Relaxed structures from a DFT study of self-trapped holes (a peroxide at charge +2) in amorphous In-Ga-Zn oxide (In:Ga:Zn = 2:3:1)

They can include metastable forms and reference structures, such as a clean host or a free molecule. Learned potentials proposed many of the starting structures, and made any amorphous part.

A periodic cell (Ga36In24O102Zn12), relaxed in r2SCAN:
174
Lattice="12.983 0 0 0 12.983 0 0 0 12.983" pbc="T T T"
O 10.386 5.616 0.028
O 0.137 4.236 0.114
Ga 10.144 9.433 0.13
In 2.078 9.703 0.121
Ga 8.917 4.46 0.176
Ga 4.814 12.059 0.219
O 5.175 9.953 0.581
O 6.616 12.225 0.594
In 7.554 1.067 0.806
Ga 6.247 6.36 0.788
Ga 5.011 3.427 0.873
Ga 11.937 5.339 1.006
Zn 7.108 10.403 1.034
Zn 1.854 3.504 1.058
O 12.681 7.074 1.087
O 0.195 12.436 1.14
O 4.237 0.391 1.436
O 8.772 3.062 1.387
O 11.707 2.323 1.484
In 2.173 12.974 1.552
O 5.783 4.893 1.769
O 10.368 8.721 1.771
O 9.33 0.26 1.869
In 2.053 6.902 1.921
O 6.449 7.826 1.854
Ga 4.731 8.661 2.039
O 2.834 9.087 1.961
Ga 10.105 1.941 2.136
O 1.646 1.875 2.248
O 0.207 9.83 2.168
O 1.713 4.918 2.437
O 4.221 2.949 2.459
Ga 12.181 8.235 2.505
O 6.818 1.723 2.708
Zn 12.215 11.537 2.665
Ga 12.838 1.833 2.811
O 11.632 5.258 2.837
O 8.497 5.59 2.779
Ga 5.067 1.235 2.884
O 7.885 10.562 2.902
O 3.917 6.874 2.99
Ga 9.068 12.044 3.213
O 2.438 11.765 3.345
In 7.868 3.563 3.426
Zn 7.19 6.909 3.435
Ga 9.539 9.207 3.413
Ga 1.635 10.046 3.418
O 0.721 7.509 3.454
O 10.461 10.869 3.549
O 12.208 0.296 3.582
Ga 0.279 4.805 3.62
In 4.599 4.814 3.578
O 5.188 9.307 3.726
O 5.395 12.198 3.828
O 9.725 2.428 3.873
Ga 6.347 10.681 4.019
O 0.253 3.065 4.131
In 10.043 6.076 4.137
O 11.064 8.182 4.114
Zn 2.253 2.417 4.226
O 3.987 1.212 4.457
O 8.383 8.146 4.477
Ga 3.712 12.327 4.601
O 6.133 3.724 4.654
O 0.247 10.787 4.741
O 8.559 12.837 4.779
O 5.901 6.357 4.861
In 4.213 7.859 4.946
O 2.383 9.123 4.87
O 3.381 3.888 5.103
Ga 1.144 7.423 5.237
Ga 9.732 1.241 5.269
O 8.543 4.719 5.289
O 0.726 5.525 5.272
Zn 11.672 9.729 5.386
In 0.001 12.836 5.478
O 1.52 1.218 5.688
O 11.027 5.38 5.786
O 6.97 10.57 5.756
In 5.134 2.313 5.976
O 11.071 0.357 6.144
Ga 6.86 5.043 6.089
O 2.727 6.845 6.059
Ga 7.479 12.28 6.244
In 7.173 8.372 6.285
O 0.072 8.477 6.346
O 3.345 11.69 6.3
Ga 2.677 5.005 6.402
O 9.017 2.324 6.541
Ga 9.886 4.004 6.511
O 6.445 0.774 6.604
Ga 12.634 4.724 6.602
In 1.603 10.223 6.566
O 5.103 8.507 6.757
O 10.572 10.523 6.838
O 11.65 3.212 6.978
O 7.39 6.505 7.231
Ga 1.776 2.111 7.275
O 6.274 3.599 7.292
O 1.431 3.944 7.318
O 0.403 11.735 7.285
O 3.62 1.654 7.454
O 4.027 5.335 7.641
Ga 10.497 12.271 7.555
O 8.652 12.542 7.669
Zn 4.579 10.135 7.82
Ga 3.627 12.818 7.831
O 12.868 6.05 7.941
Ga 12.278 7.772 7.897
O 10.456 7.881 7.987
O 2.769 9.298 8.048
In 7.854 1.599 8.085
O 9.496 4.644 8.148
O 7.987 9.167 8.088
Zn 9.131 6.48 8.186
Ga 9.776 9.574 8.192
In 4.056 7.311 8.384
O 5.13 11.898 8.401
O 0.737 1.446 8.617
In 11.674 2.13 8.734
Ga 0.495 12.587 8.946
O 11.508 12.972 8.909
In 5.108 4.18 8.97
O 12.858 9.06 9.071
O 2.432 12.29 9.15
O 9.61 2.043 9.416
O 5.19 9.002 9.406
Ga 7.011 9.347 9.604
In 0.592 5.236 9.679
O 10.034 10.528 9.737
O 6.775 1.076 9.773
Zn 8.968 4.051 9.836
O 2.391 7.04 9.79
In 1.799 9.015 9.902
O 5.021 6.097 10.049
Ga 5.966 12.436 9.964
O 6.956 4.105 10.091
O 12.398 3.552 10.154
O 4.372 2.715 10.296
O 9.128 6.222 10.271
O 7.154 11.056 10.309
O 2.248 4.531 10.603
O 0.279 11.741 10.637
In 11.862 9.993 10.67
In 7.042 6.154 10.754
O 12.318 6.399 10.882
Zn 2.958 11.816 10.924
Zn 6.227 2.456 11.009
O 7.082 8.242 11.08
Ga 9.795 1.753 11.244
Ga 2.903 2.974 11.323
O 3.24 9.727 11.277
In 8.927 11.493 11.349
Ga 10.543 6.597 11.37
O 4.768 12.413 11.357
In 3.364 6.052 11.525
O 11.597 1.472 11.692
O 9.288 3.449 11.673
In 5.13 8.886 11.659
Ga 12.836 2.905 11.83
O 10.772 8.394 11.758
O 0.578 9.249 11.759
O 8.769 0.472 12.01
O 1.515 2.041 12.085
Zn 0.261 7.374 12.226
O 10.933 11.076 12.349
In 12.387 12.65 12.301
O 7.535 5.61 12.725
O 4.9 7.029 12.67
O 2.158 7.225 12.838
O 8.491 10.064 12.806
O 6.188 2.426 12.894
O 3.522 3.994 12.863
O 2.804 11.691 12.976

A periodic cell (Ga36In24O102Zn12, charge +2), relaxed in r2SCAN:
174
Lattice="12.983 0 0 0 12.983 0 0 0 12.983" pbc="T T T"
Ga 8.811 4.345 0.04
Ga 10.107 9.307 0.148
Ga 4.806 12.091 0.142
In 1.939 9.817 0.204
O 5.25 10.103 0.526
O 6.633 12.335 0.458
In 7.625 1.119 0.747
Ga 11.878 4.291 0.665
Ga 5.099 3.353 0.844
Ga 6.218 6.327 0.787
Zn 7.171 10.573 1.002
Zn 2.086 3.516 1.093
O 0.102 12.43 1.226
O 12.417 6.821 1.315
O 4.212 0.323 1.435
O 8.716 3.126 1.418
In 2.13 0.017 1.572
O 11.554 2.708 1.618
O 5.78 4.847 1.774
O 6.424 7.845 1.809
O 10.44 8.754 1.831
O 3.002 8.99 1.828
O 9.352 0.356 1.898
In 2.396 6.948 1.931
Ga 4.858 8.881 1.956
O 12.253 5.544 2.064
O 0.396 9.676 2.104
O 1.57 1.907 2.234
Ga 9.993 2.042 2.275
O 4.183 2.855 2.364
O 2.165 4.911 2.484
Ga 12.23 8.247 2.593
O 6.785 1.784 2.668
Zn 12.083 11.747 2.748
Ga 5.083 1.154 2.874
Ga 12.804 2.067 2.866
O 8.45 5.711 2.892
O 7.843 10.655 2.891
O 4.03 6.791 3.246
Ga 8.988 12.138 3.227
In 7.74 3.716 3.407
Zn 7.108 7.054 3.441
O 0.792 7.249 3.436
Ga 9.622 9.306 3.433
O 2.436 11.827 3.36
In 4.378 4.705 3.469
Ga 0.61 5.167 3.516
Ga 1.506 10.23 3.512
O 10.412 11.002 3.511
O 12.005 0.611 3.595
O 5.178 9.381 3.71
O 5.379 12.256 3.848
O 9.59 2.57 3.963
O 0.232 3.444 3.97
Ga 6.343 10.736 4.048
Zn 2.245 2.467 4.188
O 11.174 8.307 4.181
O 3.968 1.261 4.442
In 9.741 6.368 4.427
O 8.501 8.218 4.495
O 0.034 10.988 4.519
O 6.034 3.966 4.65
Ga 3.698 12.389 4.643
O 8.499 12.91 4.801
O 2.26 9.208 4.866
In 4.264 7.942 5.005
O 6.163 6.748 5.124
O 3.331 3.871 5.158
Ga 9.655 1.311 5.31
O 0.869 5.589 5.337
Ga 1.2 7.51 5.273
O 8.497 4.861 5.436
Zn 11.703 9.819 5.483
In 12.894 12.95 5.477
O 1.393 1.366 5.575
O 11.076 5.377 5.568
O 6.962 10.585 5.766
In 5.094 2.393 5.958
O 10.997 0.413 6.192
Ga 6.815 5.158 6.201
O 2.765 6.976 6.155
O 3.272 11.751 6.316
Ga 7.414 12.303 6.263
Ga 2.658 5.083 6.411
In 7.103 8.331 6.388
O 0.099 8.56 6.371
Ga 9.911 4.05 6.464
Ga 12.638 4.75 6.5
O 6.395 0.822 6.591
O 8.991 2.397 6.601
In 1.667 10.232 6.71
O 11.679 3.198 6.751
O 5.037 8.627 6.85
O 10.517 10.54 6.854
Ga 1.745 2.163 7.215
O 0.328 11.693 7.194
O 6.273 3.614 7.263
O 3.559 1.68 7.4
O 1.429 3.997 7.369
O 7.366 6.502 7.507
O 4.082 5.382 7.584
Ga 10.422 12.271 7.568
O 8.592 12.554 7.679
O 12.809 6.038 7.895
Ga 12.279 7.771 7.898
O 10.447 7.887 7.924
Ga 3.577 12.871 7.861
Zn 4.562 10.185 8.002
In 7.803 1.603 8.086
O 7.936 9.226 8.121
O 9.813 4.674 8.164
O 2.752 9.327 8.206
Ga 9.737 9.556 8.198
Zn 9.18 6.445 8.266
O 0.635 1.362 8.412
In 4.015 7.333 8.402
O 5.092 11.974 8.43
In 11.626 2.113 8.51
In 5.134 4.227 8.932
Ga 0.405 12.523 8.903
O 11.464 12.926 8.918
O 12.876 8.984 9.137
O 2.341 12.344 9.135
O 9.667 2.018 9.353
O 5.152 8.991 9.495
In 0.675 5.163 9.565
Ga 6.976 9.348 9.658
O 6.901 1.01 9.842
Zn 9.036 4.006 9.755
O 2.324 6.931 9.774
O 10.012 10.409 9.796
O 12.501 3.416 9.977
O 7.034 4.147 9.969
Ga 5.901 12.472 10.024
O 4.999 6.081 10.082
In 1.793 8.939 10.058
O 4.566 2.65 10.161
O 9.178 6.12 10.311
O 7.055 11.05 10.395
O 2.304 4.364 10.531
O 0.246 11.654 10.648
In 7.069 6.152 10.694
In 11.836 9.829 10.732
Zn 6.41 2.515 10.943
O 12.383 6.193 10.923
Zn 2.626 12.563 11.039
O 7.075 8.204 11.105
Ga 9.904 1.653 11.157
Ga 3.104 2.845 11.184
In 8.9 11.425 11.342
O 4.61 12.561 11.337
Ga 0.202 2.546 11.424
Ga 10.619 6.412 11.386
O 1.814 1.55 11.529
In 3.335 5.952 11.503
O 3.169 9.4 11.526
O 9.095 3.237 11.604
O 11.707 1.393 11.718
In 5.11 8.81 11.713
O 10.787 8.194 11.86
O 0.493 9.049 11.913
O 8.966 0.376 12.038
Zn 0.244 7.132 12.333
In 12.302 12.489 12.336
O 10.925 10.918 12.381
O 7.528 5.614 12.704
O 6.311 2.475 12.826
O 3.6 3.795 12.776
O 4.806 6.969 12.753
O 8.478 9.981 12.802
O 0.436 3.717 12.875
O 10.484 5.206 12.889
O 2.001 6.714 12.926
O 2.646 11.771 12.929

A periodic cell (Ga36In24O102Zn12, charge +2), relaxed in HSE06:
174
Lattice="12.983 0 0 0 12.983 0 0 0 12.983" pbc="T T T"
Ga 8.809 4.34 0.044
Ga 4.803 12.094 0.14
Ga 10.129 9.315 0.155
In 1.965 9.806 0.209
O 6.625 12.353 0.423
O 5.261 10.108 0.506
In 7.614 1.12 0.736
Ga 11.868 4.295 0.676
Ga 5.09 3.336 0.83
Ga 6.202 6.314 0.78
Zn 7.177 10.599 0.98
Zn 2.082 3.512 1.084
O 0.085 12.438 1.229
O 12.42 6.805 1.329
O 8.706 3.12 1.417
O 4.197 0.288 1.454
In 2.117 0.004 1.582
O 11.533 2.727 1.641
O 5.754 4.835 1.748
O 6.419 7.827 1.796
O 10.491 8.75 1.824
O 3.052 8.938 1.768
O 9.325 0.364 1.903
In 2.438 6.929 1.929
Ga 4.885 8.892 1.937
O 12.288 5.554 2.048
O 0.458 9.659 2.097
O 1.56 1.895 2.218
Ga 9.979 2.037 2.283
O 4.183 2.839 2.35
O 2.178 4.903 2.479
O 6.77 1.769 2.648
Ga 12.282 8.249 2.586
Zn 12.024 11.807 2.749
Ga 5.072 1.145 2.874
Ga 12.806 2.083 2.857
O 8.445 5.681 2.912
O 7.757 10.704 2.874
Ga 8.925 12.133 3.213
O 4.049 6.754 3.256
In 7.726 3.692 3.395
Zn 7.132 7.069 3.425
O 0.832 7.24 3.42
Ga 9.709 9.273 3.442
O 2.41 11.854 3.384
In 4.382 4.678 3.458
Ga 0.635 5.176 3.515
Ga 1.46 10.277 3.542
O 10.358 11.01 3.461
O 11.989 0.649 3.596
O 5.166 9.368 3.7
O 5.344 12.263 3.885
O 9.553 2.557 3.965
O 0.26 3.452 3.955
Ga 6.302 10.742 4.053
Zn 2.242 2.483 4.188
O 11.248 8.334 4.179
In 9.714 6.321 4.448
O 3.978 1.284 4.454
O 8.559 8.201 4.466
O 12.96 11.024 4.493
O 6.038 3.956 4.618
Ga 3.669 12.422 4.664
O 8.479 12.909 4.798
O 2.226 9.243 4.872
In 4.285 7.921 4.99
O 6.194 6.772 5.12
O 3.335 3.891 5.155
Ga 9.629 1.307 5.312
O 0.837 5.609 5.338
Ga 1.204 7.523 5.258
O 8.497 4.83 5.45
Zn 11.741 9.809 5.516
In 12.883 12.962 5.469
O 1.394 1.348 5.557
O 11.055 5.38 5.599
O 6.942 10.583 5.764
In 5.109 2.398 5.967
O 2.773 6.973 6.092
O 10.981 0.39 6.156
Ga 6.824 5.183 6.183
O 3.268 11.758 6.329
Ga 7.402 12.302 6.252
Ga 2.647 5.092 6.404
In 7.096 8.342 6.403
O 0.121 8.552 6.396
Ga 9.9 4.038 6.499
Ga 12.633 4.75 6.51
O 6.424 0.842 6.617
O 8.994 2.374 6.633
In 1.689 10.232 6.726
O 11.665 3.204 6.772
O 5.031 8.614 6.844
O 10.532 10.52 6.869
Ga 1.745 2.158 7.191
O 6.201 3.702 7.223
O 0.339 11.684 7.172
O 1.415 3.983 7.325
O 3.554 1.67 7.383
O 7.401 6.525 7.477
Ga 10.437 12.256 7.539
O 3.997 5.416 7.641
O 8.603 12.512 7.661
O 12.818 6.027 7.919
Ga 12.299 7.764 7.917
Ga 3.571 12.873 7.871
O 10.471 7.887 7.96
Zn 4.569 10.184 7.998
In 7.866 1.516 8.123
O 7.948 9.226 8.129
O 9.804 4.669 8.188
O 2.756 9.33 8.218
Ga 9.749 9.55 8.216
Zn 9.193 6.447 8.285
O 0.631 1.354 8.378
In 4.012 7.355 8.424
O 5.081 11.977 8.443
In 11.635 2.109 8.515
In 5.134 4.271 8.922
Ga 0.404 12.521 8.884
O 11.471 12.93 8.877
O 2.33 12.349 9.136
O 12.891 8.969 9.163
O 9.682 2.003 9.371
O 5.165 8.999 9.492
In 0.642 5.155 9.597
Ga 6.985 9.353 9.663
O 6.884 1.005 9.843
Zn 9.024 4.002 9.773
O 2.342 6.963 9.798
O 10.028 10.403 9.81
O 12.509 3.392 9.981
O 7.026 4.162 9.971
Ga 5.899 12.459 10.034
O 4.545 2.699 10.133
O 5.015 6.099 10.08
In 1.802 8.95 10.071
O 9.172 6.128 10.334
O 7.076 11.056 10.387
O 2.282 4.396 10.545
O 0.224 11.655 10.634
In 7.07 6.155 10.718
In 11.848 9.82 10.741
Zn 6.372 2.524 10.921
O 12.374 6.178 10.956
Zn 2.623 12.575 11.04
O 7.064 8.206 11.102
Ga 9.915 1.646 11.175
Ga 3.091 2.871 11.164
In 8.916 11.416 11.343
O 4.602 12.553 11.337
Ga 0.194 2.53 11.437
Ga 10.612 6.419 11.409
O 1.817 1.565 11.501
In 3.334 5.972 11.488
O 3.182 9.41 11.523
O 9.128 3.237 11.616
O 11.714 1.367 11.725
In 5.11 8.806 11.707
O 10.794 8.199 11.865
O 0.515 9.052 11.921
O 8.971 0.362 12.029
Zn 0.267 7.133 12.342
In 12.318 12.47 12.336
O 10.946 10.912 12.379
O 7.526 5.606 12.711
O 4.82 6.961 12.719
O 6.308 2.469 12.81
O 3.594 3.771 12.766
O 8.505 9.995 12.811
O 0.411 3.696 12.883
O 10.475 5.211 12.909
O 2.015 6.682 12.937
O 2.618 11.77 12.936

A periodic cell (Ga36In24O102Zn12), relaxed in HSE06:
174
Lattice="12.983 0 0 0 12.983 0 0 0 12.983" pbc="T T T"
O 10.379 5.605 0.033
O 2.812 11.688 -0.001
O 0.115 4.21 0.123
Ga 10.143 9.434 0.135
In 2.129 9.691 0.102
Ga 8.911 4.454 0.173
Ga 4.807 12.063 0.223
O 5.171 9.935 0.577
O 6.602 12.225 0.587
In 7.536 1.06 0.795
Ga 6.231 6.357 0.785
Ga 5.005 3.426 0.859
Ga 11.934 5.336 1.004
Zn 7.104 10.407 1.027
Zn 1.858 3.509 1.056
O 12.66 7.071 1.088
O 0.205 12.427 1.121
O 8.765 3.073 1.397
O 4.226 0.371 1.458
O 11.688 2.304 1.507
In 2.17 12.953 1.568
O 5.764 4.892 1.753
O 10.362 8.73 1.776
O 9.303 0.267 1.874
In 2.057 6.912 1.93
O 6.44 7.813 1.851
Ga 4.726 8.65 2.047
O 2.829 9.102 1.957
Ga 10.084 1.937 2.143
O 1.644 1.862 2.223
O 0.185 9.833 2.2
O 4.214 2.953 2.444
O 1.695 4.935 2.419
Ga 12.173 8.235 2.506
O 6.806 1.72 2.681
Zn 12.2 11.535 2.651
Ga 12.846 1.821 2.804
O 11.635 5.245 2.834
O 8.502 5.588 2.82
Ga 5.058 1.251 2.878
O 7.854 10.58 2.899
O 3.922 6.886 2.969
Ga 9.041 12.043 3.207
In 7.868 3.552 3.429
Zn 7.198 6.927 3.442
O 0.724 7.525 3.443
Ga 9.539 9.205 3.42
Ga 1.628 10.041 3.423
O 2.428 11.765 3.36
O 10.433 10.872 3.536
O 12.246 0.279 3.574
Ga 0.282 4.798 3.613
In 4.618 4.808 3.575
O 5.192 9.29 3.73
O 9.705 2.414 3.879
O 5.386 12.188 3.857
Ga 6.334 10.673 4.026
O 0.271 3.059 4.11
In 10.064 6.031 4.136
O 11.048 8.164 4.11
Zn 2.263 2.422 4.22
O 4.007 1.221 4.462
O 8.349 8.197 4.478
O 6.138 3.691 4.62
Ga 3.706 12.338 4.606
O 5.88 6.321 4.835
O 0.252 10.771 4.767
O 8.551 12.841 4.777
In 4.217 7.85 4.942
O 2.385 9.124 4.869
O 3.391 3.909 5.088
Ga 1.141 7.417 5.223
Ga 9.722 1.237 5.278
O 8.539 4.68 5.301
O 0.678 5.539 5.259
Zn 11.689 9.694 5.397
In 0.013 12.821 5.467
O 1.519 1.203 5.667
O 11.006 5.374 5.807
O 6.953 10.583 5.766
In 5.159 2.311 5.982
O 2.728 6.818 5.986
O 11.075 0.332 6.104
Ga 6.856 5.064 6.062
Ga 7.476 12.288 6.232
In 7.184 8.408 6.298
O 3.344 11.696 6.304
Ga 2.693 5.005 6.402
O 0.085 8.456 6.359
Ga 9.872 3.997 6.538
O 6.482 0.796 6.633
O 9.039 2.297 6.584
Ga 12.631 4.723 6.602
In 1.61 10.222 6.554
O 5.109 8.496 6.75
O 10.594 10.498 6.853
O 11.644 3.22 6.993
Ga 1.778 2.103 7.246
O 6.195 3.689 7.244
O 7.42 6.533 7.18
O 1.43 3.929 7.264
O 0.42 11.733 7.28
O 3.617 1.642 7.429
Ga 10.525 12.252 7.52
O 8.676 12.502 7.648
O 3.961 5.382 7.695
Zn 4.579 10.143 7.805
Ga 3.616 12.819 7.835
Ga 12.297 7.759 7.912
O 12.878 6.032 7.965
O 10.478 7.875 8.012
O 2.767 9.317 8.041
In 7.926 1.508 8.128
O 8.008 9.167 8.101
O 9.496 4.645 8.169
Zn 9.134 6.481 8.183
Ga 9.796 9.564 8.212
In 4.081 7.341 8.414
O 5.119 11.908 8.412
O 0.734 1.444 8.587
In 11.678 2.119 8.722
Ga 0.495 12.59 8.935
O 11.512 12.978 8.871
In 5.117 4.233 8.957
O 12.87 9.033 9.1
O 2.427 12.307 9.162
O 9.629 2.028 9.438
O 5.207 9.025 9.399
Ga 7.021 9.363 9.606
In 0.526 5.205 9.714
O 6.775 1.073 9.775
Zn 8.956 4.045 9.847
O 2.46 7.108 9.824
O 10.05 10.512 9.758
In 1.815 9.045 9.898
Ga 5.967 12.435 9.968
O 6.952 4.124 10.086
O 5.049 6.119 10.052
O 12.381 3.515 10.167
O 4.357 2.779 10.266
O 9.123 6.231 10.287
O 7.177 11.072 10.296
O 2.212 4.587 10.622
O 0.248 11.742 10.62
In 11.873 9.981 10.681
In 7.05 6.162 10.773
O 12.312 6.391 10.917
Zn 2.975 11.838 10.929
Zn 6.199 2.476 10.986
O 7.073 8.252 11.073
Ga 9.808 1.745 11.265
Ga 2.893 3.021 11.302
O 3.264 9.743 11.267
Ga 10.535 6.6 11.389
In 8.939 11.486 11.353
O 4.779 12.424 11.363
In 3.36 6.086 11.517
O 11.6 1.448 11.723
O 9.284 3.434 11.682
In 5.138 8.885 11.656
Ga 12.835 2.878 11.844
O 10.785 8.392 11.776
O 0.607 9.268 11.763
O 8.779 0.458 12.01
O 1.526 2.055 12.04
Zn 0.261 7.402 12.241
In 12.388 12.624 12.298
O 10.94 11.064 12.353
O 4.905 7.031 12.649
O 7.531 5.611 12.734
O 8.497 10.072 12.805
O 6.175 2.418 12.88
O 3.52 3.998 12.851
O 2.164 7.241 12.859

A periodic cell (Ga36In24O102Zn12, charge +1, net moment 1 μB), relaxed in HSE06:
174
Lattice="12.983 0 0 0 12.983 0 0 0 12.983" pbc="T T T"
O 10.375 5.616 0.042
O 2.791 11.664 0.008
O 0.115 4.213 0.129
Ga 10.14 9.429 0.104
In 2.095 9.672 0.139
Ga 8.9 4.477 0.195
Ga 4.814 12.07 0.206
O 5.241 10.015 0.535
O 6.605 12.302 0.591
In 7.559 1.111 0.81
Ga 5.005 3.409 0.827
Ga 6.193 6.335 0.782
Zn 1.847 3.47 1.046
Ga 11.936 5.338 1.007
Zn 7.177 10.53 1.017
O 12.669 7.065 1.077
O 0.177 12.464 1.123
O 4.213 0.352 1.443
O 8.737 3.097 1.419
O 11.661 2.338 1.529
In 2.158 12.947 1.562
O 10.407 8.754 1.749
O 5.731 4.869 1.751
O 9.292 0.31 1.902
O 6.37 7.791 1.856
O 2.932 9.015 1.938
In 2.132 6.867 1.962
Ga 4.809 8.832 1.991
O 0.283 9.839 2.142
Ga 10.063 1.988 2.189
O 1.617 1.842 2.259
O 4.171 2.889 2.38
O 1.71 4.883 2.441
Ga 12.234 8.246 2.471
Zn 12.22 11.536 2.635
O 6.776 1.775 2.705
Ga 12.813 1.811 2.812
O 11.638 5.266 2.833
O 8.486 5.612 2.79
Ga 5.053 1.201 2.871
O 7.873 10.588 2.899
O 3.868 6.685 3.192
Ga 9.062 12.052 3.208
O 2.457 11.745 3.344
In 7.791 3.613 3.414
Zn 7.205 6.963 3.427
O 0.781 7.55 3.429
Ga 9.595 9.219 3.397
In 4.417 4.68 3.498
Ga 1.637 10.045 3.456
O 10.465 10.889 3.509
O 12.213 0.273 3.59
Ga 0.27 4.776 3.618
O 5.196 9.311 3.73
O 5.398 12.193 3.837
O 9.663 2.458 3.922
Ga 6.358 10.681 4.046
O 0.21 3.046 4.141
In 10.059 6.124 4.08
O 11.124 8.187 4.074
Zn 2.197 2.362 4.249
O 3.998 1.212 4.457
O 8.468 8.159 4.459
O 6.037 3.861 4.626
Ga 3.718 12.325 4.606
O 0.261 10.774 4.744
O 8.554 12.819 4.787
O 2.409 9.13 4.887
In 4.23 7.844 4.963
O 3.323 3.828 5.135
O 6.123 6.619 5.051
Ga 1.166 7.427 5.218
Ga 9.689 1.227 5.279
O 8.483 4.711 5.279
O 0.68 5.547 5.255
Zn 11.705 9.7 5.392
In 12.967 12.813 5.476
O 1.488 1.192 5.702
O 10.99 5.339 5.718
O 6.959 10.557 5.776
In 5.117 2.33 5.972
O 11.072 0.401 6.148
Ga 6.83 5.077 6.093
O 2.716 6.832 6.06
Ga 7.456 12.269 6.24
In 7.155 8.252 6.269
O 0.099 8.471 6.346
O 3.333 11.703 6.301
Ga 9.838 3.983 6.371
Ga 2.66 5 6.408
O 6.466 0.802 6.592
O 9.013 2.319 6.573
Ga 12.609 4.769 6.602
In 1.622 10.228 6.576
O 5.094 8.489 6.799
O 10.587 10.529 6.818
O 11.533 3.361 7.157
Ga 1.769 2.109 7.267
O 6.227 3.64 7.251
O 1.378 3.937 7.282
O 0.396 11.722 7.28
O 3.603 1.649 7.441
O 7.487 6.417 7.355
Ga 10.512 12.271 7.529
O 8.662 12.526 7.647
O 3.991 5.343 7.652
Zn 4.586 10.134 7.826
Ga 3.613 12.82 7.835
Ga 12.327 7.797 7.909
O 12.84 6.053 7.967
O 10.504 7.905 7.998
In 7.878 1.526 8.102
O 9.536 4.65 8.113
O 8.006 9.104 8.054
O 2.765 9.325 8.066
Ga 9.777 9.587 8.161
Zn 9.179 6.56 8.279
In 4.047 7.318 8.39
O 5.122 11.91 8.395
O 0.718 1.437 8.596
In 11.679 2.098 8.78
In 5.111 4.207 8.947
Ga 0.496 12.574 8.938
O 11.494 12.973 8.9
O 12.896 9.059 9.092
O 2.426 12.303 9.162
O 9.603 2.093 9.444
O 5.202 9.017 9.421
Ga 7.026 9.342 9.565
In 0.546 5.208 9.693
O 10.054 10.516 9.714
O 6.778 1.056 9.768
O 2.435 7.08 9.809
Zn 8.946 4.031 9.895
In 1.826 9.033 9.922
O 5.037 6.088 10.026
Ga 5.965 12.416 9.958
O 6.978 4.118 10.058
O 12.38 3.531 10.176
O 4.371 2.76 10.267
O 9.157 6.145 10.274
O 7.183 11.054 10.26
O 2.231 4.563 10.582
O 0.259 11.726 10.621
In 11.872 9.964 10.667
In 7.029 6.158 10.763
O 12.326 6.384 10.909
Zn 2.957 11.806 10.936
Zn 6.208 2.454 10.973
O 7.109 8.233 11.033
Ga 9.809 1.745 11.275
Ga 2.9 3.012 11.296
O 3.259 9.714 11.305
In 8.951 11.487 11.304
O 4.771 12.395 11.348
Ga 10.557 6.584 11.397
In 3.365 6.066 11.507
In 5.163 8.894 11.633
O 11.611 1.449 11.698
O 9.296 3.43 11.724
O 10.741 8.387 11.726
Ga 12.836 2.889 11.848
O 0.6 9.234 11.772
O 8.793 0.446 12.004
O 1.533 2.073 12.075
Zn 0.305 7.354 12.242
O 10.944 11.054 12.322
In 12.382 12.617 12.284
O 4.928 7.032 12.6
O 7.516 5.616 12.729
O 3.526 4.006 12.831
O 8.499 10.082 12.77
O 6.195 2.426 12.861
O 2.182 7.178 12.882
